Relaxed structures: amorphous C39Si31N30 at 3.157 g/cm³

A learned potential made each cell by melting and quenching, and DFT then relaxed it at 0 K.

A cell of the glass, at a fixed density (39 C, 30 N and 31 Si atoms), relaxed in r2SCAN+rVV10:
100
Lattice="9.7447 0 0 0 9.7447 0 0 0 9.7447" pbc="T T T"
Si 6.744 0.86 0.171
C 5.031 8.232 0.223
N 8.477 0.985 0.271
C 5.753 4.504 0.65
C 1.912 5.638 0.688
Si 9.045 9.221 0.72
N 8.457 5.749 0.783
C 5.483 5.831 0.751
N 3.472 0.758 1.004
Si 1.836 1.31 0.971
Si 8.765 4.012 1.047
Si 3.344 3.571 1.369
N 1.116 6.712 1.428
Si 1.97 8.236 1.456
C 2.886 5.234 1.591
N 0.821 9.651 1.682
N 6.148 0.607 1.776
N 8.093 8.354 1.831
N 7.428 3.331 1.958
C 5.99 3.91 1.993
Si 7.712 6.677 2.003
C 1.753 2.756 2.109
C 5.822 6.349 2.087
Si 4.646 1.211 2.35
C 0.412 3.434 2.292
Si 4.971 7.962 2.29
C 4.753 3.029 2.362
N 3.278 8.381 2.586
C 1.266 6.255 2.792
Si 7.152 9.439 2.83
C 2.548 5.669 2.885
C 5.757 5.123 2.99
Si 0.262 0.37 3.432
N 8.324 0.76 3.441
Si 8.053 2.496 3.365
C 2.141 2.327 3.508
N 8.23 6.018 3.481
C 0.016 3.078 3.783
C 4.302 3.455 3.832
C 4.554 4.859 3.809
N 6.109 8.464 3.777
C 3.452 5.768 3.963
Si 0.055 5.792 4.068
C 0.94 1.879 4.249
Si 7.055 4.96 4.232
Si 2.721 8.46 4.239
N 0.942 8.793 4.23
C 3.027 2.939 4.339
N 6.964 3.168 4.468
Si 5.543 2.162 4.568
C 0.006 4.139 4.804
C 3.383 6.9 4.81
Si 6.637 7.721 5.323
N 3.322 9.636 5.318
N 6.561 5.977 5.506
N 0.373 6.575 5.549
Si 0.136 8.203 5.616
C 2.633 2.742 5.709
C 1.368 1.894 5.825
N 8.197 8.471 5.867
N 5.691 1.352 6.097
C 0.103 3.941 6.24
C 3.627 6.698 6.208
Si 4.627 0.037 6.437
C 2.91 5.479 6.516
Si 2.194 0.336 6.58
Si 1.105 5.509 6.61
C 5.544 8.206 6.797
C 0.566 2.733 6.864
C 3.109 3.21 6.889
N 7.144 3.595 6.963
C 3.743 4.494 6.953
Si 6.467 5.172 7
N 1.042 8.841 6.962
C 4.496 7.194 7.122
Si 6.787 1.982 7.274
Si 8.073 9.169 7.449
N 8.297 1.111 7.452
Si 8.568 4.235 7.619
N 3.526 0.3 7.762
C 4.861 4.903 7.822
N 7.825 5.807 7.839
C 6.387 8.731 7.913
C 0.794 6.07 8.348
C 4.692 6.336 8.291
Si 1.104 7.908 8.397
Si 2.112 3.201 8.493
Si 9.392 1.907 8.634
N 6.041 2.033 8.857
N 9.108 8.264 8.929
Si 8.82 6.437 9.017
Si 5.116 3.503 9.074
N 8.924 3.506 9.124
N 1.286 1.707 9.156
C 1.591 5.128 9.183
C 6.136 8.939 9.242
Si 3.648 9.426 9.375
N 3.51 3.148 9.504
C 5.019 6.778 9.525
N 2.225 8.458 9.528

A cell of the glass, at a fixed density (39 C, 30 N and 31 Si atoms), relaxed in r2SCAN+rVV10:
100
Lattice="9.7447 0 0 0 9.7447 0 0 0 9.7447" pbc="T T T"
N 2.307 6.028 0.074
N 1.451 8.532 0.137
C 9.022 1.119 0.215
C 1.721 1.297 0.225
N 5.912 4.089 0.216
C 5.312 1.286 0.345
Si 7.408 3.341 0.371
Si 0.89 6.985 0.384
Si 5.479 7.765 0.444
C 7.637 1.494 0.546
Si 2.972 8.858 0.829
Si 1.466 3.138 0.898
C 3.012 1.018 0.959
C 0.473 1.547 0.992
N 0.277 4.31 0.963
N 4.89 6.287 1.082
C 7.67 6.3 1.242
Si 6.133 5.188 1.594
Si 3.256 6.1 1.553
C 6.597 8.525 1.697
C 5.587 1.126 1.768
C 7.608 7.673 1.898
C 7.106 1.348 1.952
N 7.585 3.947 2.049
N 0.406 6.651 1.988
C 2.848 3.202 2.091
Si 9.052 5.205 2.083
N 3.022 7.815 2.204
C 6.566 0.063 2.375
C 3.213 1.697 2.384
C 3.323 4.406 2.493
C 4.553 1.248 2.746
Si 0.543 1.114 2.786
Si 9.197 7.835 2.759
N 0.39 9.181 2.793
Si 7.645 2.613 3.144
Si 2.052 8.794 3.249
C 2.301 0.967 3.366
N 5.592 5.352 3.456
N 9.219 2.137 3.596
N 9.215 4.966 3.811
C 6.128 9.643 3.781
C 4.816 0.452 3.872
Si 4.018 4.871 4.21
C 6.271 6.158 4.256
N 2.512 5.76 4.363
N 8.841 7.472 4.383
Si 0.959 5.063 4.707
Si 8.097 5.954 4.695
C 2.717 1.064 4.827
N 7.09 2.475 4.788
N 1.983 8.359 4.879
C 6.7 9.042 4.856
C 4.107 0.554 5.075
N 4.274 3.391 5.072
Si 8.772 1.892 5.227
N 1.418 3.559 5.298
C 5.5 6.9 5.254
Si 8.469 8.794 5.359
N 9.585 0.373 5.552
Si 2.829 2.664 5.584
Si 2.198 6.885 5.611
C 5.771 8.18 5.622
Si 5.643 2.636 5.784
Si 1.575 9.73 5.82
N 0.709 6.202 6.049
C 4.672 6.059 6.206
C 4.908 0.995 6.263
N 8.058 5.432 6.357
N 9.032 2.796 6.626
Si 0.899 3.249 6.892
N 8.496 8.142 6.909
C 3.346 6.603 6.951
C 5.387 8.484 6.998
Si 7.829 3.906 7.124
Si 9.155 6.589 7.074
C 5.546 0.214 7.194
N 2.236 2.219 7.206
N 6.222 3.402 7.189
N 2.15 9.228 7.386
C 5.558 6.059 7.476
Si 3.63 8.258 7.724
C 6.007 7.293 7.806
N 1.142 4.473 8.046
C 6.584 0.558 8.107
Si 7.894 9.05 8.222
N 3.752 4.097 8.302
Si 5.409 4.431 8.341
Si 2.662 5.388 8.25
Si 3.029 2.583 8.687
Si 1.212 9.725 8.731
N 8.27 3.919 8.778
C 9.209 0.322 8.869
C 9.222 6.51 8.952
C 6.875 7.569 8.98
Si 9.649 4.757 9.138
C 6.51 1.141 9.353
N 4.117 8.446 9.391
C 7.888 6.703 9.557
C 4.023 1.508 9.728

A cell of the glass, at a fixed density (39 C, 30 N and 31 Si atoms), relaxed in r2SCAN+rVV10:
100
Lattice="9.7447 0 0 0 9.7447 0 0 0 9.7447" pbc="T T T"
C 1.151 1.151 0.177
Si 5.545 2.93 0.24
C 4.525 6.682 0.235
N 0.124 2.049 0.293
C 3.343 7.587 0.34
C 6.643 5.587 0.442
C 8.515 9.123 0.516
C 5.839 6.803 0.687
C 3.452 9.025 0.809
C 7.891 7.931 0.936
N 7.043 2.554 0.95
C 8.016 3.672 0.983
C 6.503 7.9 1.134
C 4.858 9.64 1.118
C 1.155 0.183 1.15
Si 1.965 6.722 1.249
Si 2.634 3.811 1.294
C 9.716 9.195 1.299
N 4.196 2.868 1.492
C 7.488 5.016 1.575
C 8.738 7.153 1.816
C 2.434 9.642 1.822
Si 9.639 3.032 1.879
N 2.836 5.381 1.93
Si 3.82 1.109 2.031
C 8.7 5.778 2.009
C 5.914 8.957 2.006
C 9.738 8.076 2.104
N 1.687 2.886 2.361
Si 7.352 1.848 2.505
C 6.847 0.189 2.701
C 9.607 4.786 2.659
C 1.228 7.738 2.697
N 9.042 1.89 3.031
C 1.974 9.014 3.132
Si 4.819 2.957 3.29
Si 6.675 4.963 3.308
N 5.271 6.104 3.3
N 6.431 3.245 3.433
Si 3.624 5.633 3.42
N 4.38 1.383 3.609
Si 5.627 7.802 3.561
Si 0.528 0.773 3.77
C 0.425 5.085 3.864
Si 2.09 3.147 4.021
N 3.695 3.96 4.083
Si 0.838 6.757 4.149
N 7.154 7.891 4.303
Si 7.64 9.515 4.26
Si 2.912 8.341 4.646
C 2.578 6.559 4.654
N 4.59 8.641 4.675
N 1.697 1.679 4.753
N 7.406 5.326 4.818
N 9.23 0.051 4.944
Si 5.067 0.529 4.959
C 1.236 4.435 4.97
N 6.713 0.667 5.426
Si 7.858 6.859 5.398
N 9.547 7.228 5.411
C 2.233 5.49 5.725
Si 4.036 4.904 5.93
Si 0.286 8.736 6.041
N 2.002 9.025 5.95
Si 2.434 0.947 6.124
N 8.455 3.176 6.102
Si 7.149 4.325 6.179
N 4.127 1.127 6.261
Si 7.412 1.831 6.444
Si 0.301 3.663 6.367
N 6.124 3.006 6.55
Si 4.682 2.454 7.21
N 3.571 3.709 7.172
C 1.698 5.843 7.163
C 7.169 6.937 7.175
N 0.452 5.05 7.418
N 0.687 2.403 7.497
C 7.214 5.625 7.549
Si 4.367 7.263 7.587
C 1.763 1.577 7.68
N 0.019 8.591 7.729
N 8.044 1.161 7.906
C 6.908 8.181 7.907
N 5.619 8.528 8.073
Si 1.275 7.415 8.202
Si 2.938 4.789 8.329
Si 8.34 9.29 8.466
Si 9.029 2.408 8.609
C 2.93 8.075 8.64
N 5.108 1.856 8.747
C 2.085 0.96 8.878
C 7.191 5.043 8.888
Si 4.93 0.189 9.024
Si 0.357 4.934 9.133
C 4.485 5.577 9.061
C 3.121 9.574 9.057
C 8.374 4.085 9.286
C 5.705 4.666 9.393
N 1.915 4.065 9.521
N 0.851 6.503 9.658

A cell of the glass, at a fixed density (39 C, 30 N and 31 Si atoms), relaxed in r2SCAN+rVV10:
100
Lattice="9.7447 0 0 0 9.7447 0 0 0 9.7447" pbc="T T T"
Si 5.365 1.007 0.038
N 2.324 5.524 0.008
Si 3.914 4.861 0.111
C 0.535 0.4 0.288
C 7.551 4.952 0.442
N 6.312 9.394 0.488
C 1.873 8.233 0.571
N 6.167 2.355 0.711
C 8.814 2.247 0.822
C 5.205 6.051 0.769
N 3.816 0.75 0.876
C 8.944 0.733 0.915
Si 9.314 4.852 0.899
Si 2.979 2.439 1.003
C 1.302 9.379 1.248
C 6.361 5.13 1.343
Si 1.782 6.586 1.299
N 4.04 3.697 1.377
C 9.597 3.085 1.547
Si 8.86 7.696 1.58
N 0.138 6.308 1.744
Si 5.683 3.491 1.947
Si 6.324 8.815 2.081
N 7.318 7.461 2.207
Si 4.388 6.801 2.321
N 4.688 8.47 2.341
C 9.116 9.519 2.299
C 2.037 2.365 2.54
Si 3.981 0.239 2.609
C 0.709 2.559 2.631
C 0.846 9.473 2.567
N 2.757 6.549 2.692
Si 6.845 5.995 2.892
N 4.67 1.645 3.382
C 6.82 0.05 3.548
N 6.611 3.262 3.477
C 8.383 0.02 3.636
N 5.266 6.007 3.556
C 1.536 9.343 3.788
C 0.144 2.202 3.936
C 2.859 0.164 4.019
Si 6.236 1.698 4.038
N 7.927 5.522 4.078
Si 3.12 2.121 4.182
C 8.907 1.298 4.285
Si 2.555 6.512 4.415
N 3.32 3.857 4.464
N 1.115 5.57 4.664
C 8.581 8.618 4.663
C 6.236 8.9 4.708
Si 4.419 5.148 4.8
Si 7.17 4.141 4.911
C 1.24 8.599 4.915
N 0.862 2.771 5.015
Si 9.237 5.618 5.143
C 7.375 8.266 5.244
C 3.566 9.189 5.228
Si 1.854 4.164 5.282
C 0.003 8.157 5.307
C 4.991 8.634 5.315
C 2.514 8.099 5.482
C 8.415 1.429 5.671
N 6.893 1.762 5.678
N 5.732 4.558 5.815
N 8.612 4.221 5.972
N 3.32 2.113 6.325
Si 9.467 2.788 6.353
C 7.344 7.411 6.355
C 9.736 7.243 6.468
C 4.995 7.764 6.476
C 2.548 7.549 6.836
Si 3.633 0.595 6.966
N 1.871 4.328 7.028
C 8.484 6.915 7.005
C 6.132 7.159 6.971
Si 9.118 0.379 7.13
C 3.836 7.568 7.35
Si 6.515 1.598 7.355
C 1.217 7.166 7.416
Si 5.837 4.511 7.531
N 0.261 1.85 7.642
Si 3.088 3.242 7.622
N 7.628 0.469 8.019
N 5.036 0.999 8.049
N 6.906 3.177 7.966
N 2.486 0.11 8.213
C 6.205 6.282 8.157
N 4.327 4.231 8.281
Si 1.354 5.484 8.26
Si 8.093 6.152 8.744
Si 0.618 8.548 8.705
Si 1.388 1.373 8.766
C 4.236 7.586 8.773
N 9.582 5.159 8.923
N 2.412 2.66 9.15
C 5.266 6.747 9.206
N 8.686 7.902 9.528
Si 3.263 8.939 9.495
Si 7.83 9.487 9.512
Si 7.452 3.169 9.605

A cell of the glass, at a fixed density (39 C, 30 N and 31 Si atoms), relaxed in r2SCAN+rVV10:
100
Lattice="9.7447 0 0 0 9.7447 0 0 0 9.7447" pbc="T T T"
N 8.059 5.029 0.24
N 5.3 1.111 0.303
Si 7.188 6.47 0.344
C 0.404 6.83 0.464
C 2.569 3.404 0.805
Si 7.704 3.509 0.78
N 5.546 6.214 0.812
Si 2.017 6.276 1.124
Si 1.015 9.446 1.13
C 1.237 3.587 1.26
N 2.877 9.475 1.332
C 0.211 2.66 1.457
N 6.162 3.402 1.509
C 0.347 1.246 1.621
Si 5.115 4.733 1.578
Si 5.753 1.749 1.782
C 3.482 3.95 1.797
N 7.646 7.277 1.815
Si 9.294 6.952 2.056
C 1.376 4.821 2.172
C 8.796 3.123 2.278
C 7.296 1.101 2.54
N 2.697 7.042 2.558
N 0.328 8.489 2.704
Si 3.844 9.441 2.836
N 4.545 1.277 2.896
C 0.157 5.353 2.9
C 2.603 4.417 2.967
Si 6.744 8.045 3.041
N 5.059 8.157 3.014
C 0.668 1.402 3.082
Si 3.395 2.568 3.138
C 8.913 4.294 3.085
N 7.386 9.638 3.054
C 8.112 2.107 3.226
N 5.202 5.319 3.168
Si 4.185 6.711 3.426
C 1.824 1.891 3.588
Si 1.699 7.94 3.628
C 9.234 1.375 4.005
Si 8.756 9.3 4.13
N 2.822 9.089 4.211
C 7.289 3.019 4.277
Si 5.774 4.128 4.283
C 8.236 4.206 4.287
N 7.755 7.713 4.456
Si 3.113 4.674 4.699
Si 0.307 5.634 4.712
N 4.236 3.205 4.783
N 0.891 7.208 4.934
Si 1.401 2.499 5.219
C 3.897 6.328 5.266
C 9.533 1.861 5.37
N 1.491 4.386 5.414
C 8.524 5.05 5.367
C 6.224 5.484 5.39
C 7.24 2.451 5.678
C 5.345 6.427 5.685
C 7.918 7.862 5.795
Si 3.229 8.922 5.889
N 8.672 8.956 6.008
N 4.581 0.171 6.245
Si 4.217 1.911 6.242
C 8.493 2.213 6.214
C 7.419 5.466 6.271
C 3.172 7.129 6.327
N 2.49 1.971 6.403
Si 1.391 7.503 6.556
C 6.467 3.148 6.697
C 7.4 6.917 6.919
C 5.828 7.142 6.935
N 1.803 9.133 6.891
C 6.678 4.449 7.105
Si 1.172 4.671 7.148
Si 5.515 8.963 7.417
C 5.42 2.565 7.525
N 0.725 6.274 7.471
Si 1.721 0.923 7.588
Si 8.64 9.663 7.642
N 2.709 4.417 7.77
N 6.916 0.136 7.881
Si 3.304 6.04 7.87
Si 8.93 2.564 8.007
C 5.625 4.819 8.006
C 5.19 6.216 7.989
N 0.115 1.111 8.139
N 9.711 4.056 8.145
C 4.972 3.649 8.438
C 8.069 7.077 8.404
N 2.925 1.382 8.741
Si 6.345 1.505 8.732
C 8.965 8.277 8.709
Si 3.254 3.165 8.894
Si 9.31 5.687 8.861
N 4.544 8.707 8.87
N 7.712 2.395 9.222
N 3.046 6.492 9.535
Si 4.62 7.108 9.478
C 0.224 8.196 9.646
Si 3.816 0.288 9.727

A cell of the glass, at a fixed density (39 C, 30 N and 31 Si atoms), relaxed in r2SCAN+rVV10:
100
Lattice="9.7447 0 0 0 9.7447 0 0 0 9.7447" pbc="T T T"
C 2.838 0.376 0.076
Si 6.462 7.954 0.247
Si 8.553 2.6 0.288
C 4.559 2.957 0.294
C 5.302 9.393 0.338
Si 1.112 0.834 0.607
N 5.515 6.578 0.6
C 2.521 6.024 0.693
Si 3.86 7.238 0.837
Si 9.412 8.35 0.922
Si 3.426 1.796 1.055
N 1.828 2.469 1.274
C 5.076 3.599 1.308
N 7.953 5.202 1.309
N 7.703 8.279 1.335
N 0.15 0.123 1.77
Si 6.376 5.74 1.801
N 8.486 2.497 2.053
Si 1.442 5.941 2.134
N 0.359 7.25 2.153
N 4.018 8.144 2.284
Si 4.952 9.55 2.252
C 5.478 4.217 2.374
N 4.093 1.255 2.497
Si 8.617 4.229 2.579
N 0.559 4.508 2.671
Si 1.42 3.064 2.926
Si 9.097 1.039 3.022
Si 7.325 8.287 3.027
N 6.577 6.731 3.184
N 2.585 6.235 3.384
N 2.873 3.528 3.62
Si 3.118 7.82 3.618
N 6.009 9.278 3.576
Si 0.412 7.977 3.675
N 0.846 1.718 3.805
Si 4.072 2.328 3.803
C 5.503 3.553 3.814
N 1.856 8.902 3.818
C 8.717 8.982 3.95
C 6.868 3.394 4.254
C 7.77 4.576 4.304
Si 3.197 5.031 4.385
N 8.107 1.447 4.598
Si 6.442 5.886 4.642
Si 1.867 0.61 4.699
C 4.976 4.663 4.827
C 0.314 6.753 4.998
N 3.466 1.32 5.054
C 7.51 2.462 5.106
N 3.945 7.922 5.078
Si 5.555 8.513 5.114
C 8.673 4.201 5.417
Si 8.82 0.169 5.497
C 0.212 4.394 5.799
C 0.926 5.638 5.751
N 6.455 7.137 5.803
N 0.812 0.085 6.005
C 2.424 5.493 6.035
C 9.651 6.732 6.25
C 8.061 3.157 6.298
N 5.789 9.742 6.253
Si 4.419 1.018 6.424
Si 3.111 7.231 6.453
C 0.621 3.344 6.701
Si 4.656 4.064 6.668
C 9.224 2.579 7.012
C 1.935 3.125 7.073
C 2.819 4.393 7.055
C 0.795 8.987 7.077
N 5.091 2.456 7.172
C 8.343 0.277 7.268
Si 5.849 6.733 7.427
C 1.655 7.933 7.415
N 5.796 5.016 7.507
C 3.42 0.114 7.56
Si 7.287 4.179 7.739
Si 6.667 9.528 7.706
C 9.065 1.48 7.812
Si 8.717 7.149 7.816
C 4.302 7.453 7.758
C 9.286 9.012 7.848
C 2.179 2.218 8.207
N 8.208 5.498 8.178
C 3.896 8.729 8.229
N 6.971 7.84 8.292
C 2.751 0.998 8.433
C 2.533 4.792 8.497
C 1.367 7.101 8.538
Si 5.696 2.241 8.836
C 2.23 6.019 9.014
N 5.967 0.564 9.101
N 7.173 3.064 9.057
C 9.466 1.164 9.154
N 9.421 9.433 9.223
C 0.113 7.003 9.316
Si 1.68 3.471 9.484
N 0.015 3.824 9.652
Si 9.025 5.367 9.669
C 3.817 8.925 9.668
